Relaxed structures from a DFT study of rock-salt MgO with 1 Be for Mg in 16 formula units; (001) film clamped to the lattice of NbN

They can include metastable forms, forms that only their symmetry keeps from distorting, and reference structures, such as a clean host or a free molecule. Many lattices were held, and may come from another functional. Learned potentials proposed many of the starting structures, and made any amorphous part.

A crystal, started in the rock salt structure (NbN), loosely relaxed in PBEsol with the lattice free:
{"group": "P4/nmm", "origin": 2, "cell": {"a": 3.061, "c": 4.487}, "sites": [["N", "2c", 0.25, 0.25, 0.7796], ["Nb", "2c", 0.25, 0.25, 0.2795]]}

A crystal, started in the rock salt structure (BeMg15O16), loosely relaxed in PBEsol while clamped as a (001) film:
{"group": "Fmm2", "cell": {"a": 8.13, "b": 12.414, "c": 12.37}, "sites": [["Be", "4a", 0, 0, 0.7092], ["Mg", "4a", 0, 0, 0.2509], ["Mg", "4a", 0, 0, 0.4956], ["Mg", "4a", 0, 0, 0.9962], ["Mg", "8c", 0, 0.2494, 0.7586], ["Mg", "8c", 0, 0.2497, 0.0039], ["Mg", "16e", 0.2435, 0.1231, 0.8757], ["Mg", "16e", 0.2494, 0.1248, 0.128], ["O", "8b", 0.25, 0.25, 0.0089], ["O", "8b", 0.25, 0.25, 0.2538], ["O", "8c", 0, 0.114, 0.6313], ["O", "8c", 0, 0.1211, 0.3761], ["O", "8c", 0, 0.1242, 0.1329], ["O", "8c", 0, 0.1352, 0.8867], ["O", "8d", 0.2254, 0, 0.7494], ["O", "8d", 0.2489, 0, 0.0005]]}

A crystal, started in the rock salt structure (BeMg15O16), relaxed in PBEsol while clamped as a (001) film:
{"group": "Cm", "cell": {"a": 8.18, "b": 12.37, "c": 7.413, "beta": 123.14}, "sites": [["Be", "2a", 0.3371, 0.5, 0.0946], ["Mg", "2a", 0.0071, 0.5, 0.512], ["Mg", "2a", 0.0076, 0, 0.5132], ["Mg", "2a", 0.2488, 0, 0.0022], ["Mg", "4b", 0.0005, 0.2512, 0.4978], ["Mg", "4b", 0.1215, 0.3788, 0.2413], ["Mg", "4b", 0.132, 0.1293, 0.2531], ["Mg", "4b", 0.2446, 0.2515, 0.9861], ["Mg", "4b", 0.3686, 0.3743, 0.7463], ["Mg", "4b", 0.3849, 0.1204, 0.7575], ["O", "2a", 0.2506, 0.5, 0.5003], ["O", "2a", 0.2534, 0, 0.5024], ["O", "2a", 0.4857, 0.5, 0.008], ["O", "2a", 0.4985, 0, 0.0001], ["O", "4b", 0.117, 0.3664, 0.732], ["O", "4b", 0.1222, 0.123, 0.7471], ["O", "4b", 0.2446, 0.2518, 0.4858], ["O", "4b", 0.3707, 0.1265, 0.2407], ["O", "4b", 0.373, 0.388, 0.2356], ["O", "4b", 0.4994, 0.2493, 0.9957]]}

A crystal, started in the rock salt structure (NbN), loosely relaxed in r2SCAN+rVV10 with the lattice free:
{"group": "P4/nmm", "origin": 2, "cell": {"a": 3.067, "c": 4.543}, "sites": [["N", "2c", 0.25, 0.25, 0.7834], ["Nb", "2c", 0.25, 0.25, 0.2831]]}

A crystal, started in the rock salt structure (BeMg15O16), relaxed in r2SCAN+rVV10 while clamped as a (001) film:
{"group": "Cm", "cell": {"a": 8.101, "b": 12.435, "c": 7.417, "beta": 122.71}, "sites": [["Be", "2a", 0.3425, 0.5, 0.1005], ["Mg", "2a", 0.0069, 0.5, 0.5121], ["Mg", "2a", 0.0086, 0, 0.515], ["Mg", "2a", 0.2483, 0, 0.0037], ["Mg", "4b", 0.0004, 0.2517, 0.4977], ["Mg", "4b", 0.1214, 0.379, 0.2409], ["Mg", "4b", 0.1321, 0.1305, 0.2534], ["Mg", "4b", 0.2435, 0.2508, 0.984], ["Mg", "4b", 0.3681, 0.3743, 0.7454], ["Mg", "4b", 0.3855, 0.1195, 0.7591], ["O", "2a", 0.2506, 0.5, 0.5008], ["O", "2a", 0.2543, 0, 0.5043], ["O", "2a", 0.4865, 0.5, 0.0087], ["O", "2a", 0.4978, 0, 0.0003], ["O", "4b", 0.1159, 0.3655, 0.7302], ["O", "4b", 0.1222, 0.1229, 0.7472], ["O", "4b", 0.2434, 0.2524, 0.4833], ["O", "4b", 0.3703, 0.1264, 0.24], ["O", "4b", 0.374, 0.3887, 0.2367], ["O", "4b", 0.4989, 0.249, 0.9949]]}

A crystal, started in the rock salt structure (NbN), loosely relaxed in LDA with the lattice free:
{"group": "P4/nmm", "origin": 2, "cell": {"a": 3.048, "c": 4.454}, "sites": [["N", "2c", 0.25, 0.25, 0.7786], ["Nb", "2c", 0.25, 0.25, 0.2783]]}

A crystal, started in the rock salt structure (BeMg15O16), relaxed in LDA while clamped as a (001) film:
{"group": "Cm", "cell": {"a": 8.061, "b": 12.308, "c": 7.354, "beta": 122.92}, "sites": [["Be", "2a", 0.3338, 0.5, 0.0942], ["Mg", "2a", 0.007, 0.5, 0.5118], ["Mg", "2a", 0.0078, 0, 0.5133], ["Mg", "2a", 0.2491, 0, 0.0027], ["Mg", "4b", 0.0003, 0.2512, 0.4974], ["Mg", "4b", 0.122, 0.3785, 0.2418], ["Mg", "4b", 0.1313, 0.1292, 0.2527], ["Mg", "4b", 0.2444, 0.2512, 0.9857], ["Mg", "4b", 0.369, 0.3746, 0.7467], ["Mg", "4b", 0.3849, 0.1204, 0.7576], ["O", "2a", 0.0016, 0.5, 0.0007], ["O", "2a", 0.2509, 0.5, 0.5007], ["O", "2a", 0.2535, 0, 0.5027], ["O", "2a", 0.4847, 0.5, 0.0078], ["O", "4b", 0.1166, 0.3659, 0.7312], ["O", "4b", 0.123, 0.1227, 0.7478], ["O", "4b", 0.2443, 0.2519, 0.4851], ["O", "4b", 0.3707, 0.1261, 0.2402], ["O", "4b", 0.3732, 0.388, 0.2365], ["O", "4b", 0.4994, 0.2494, 0.9957]]}
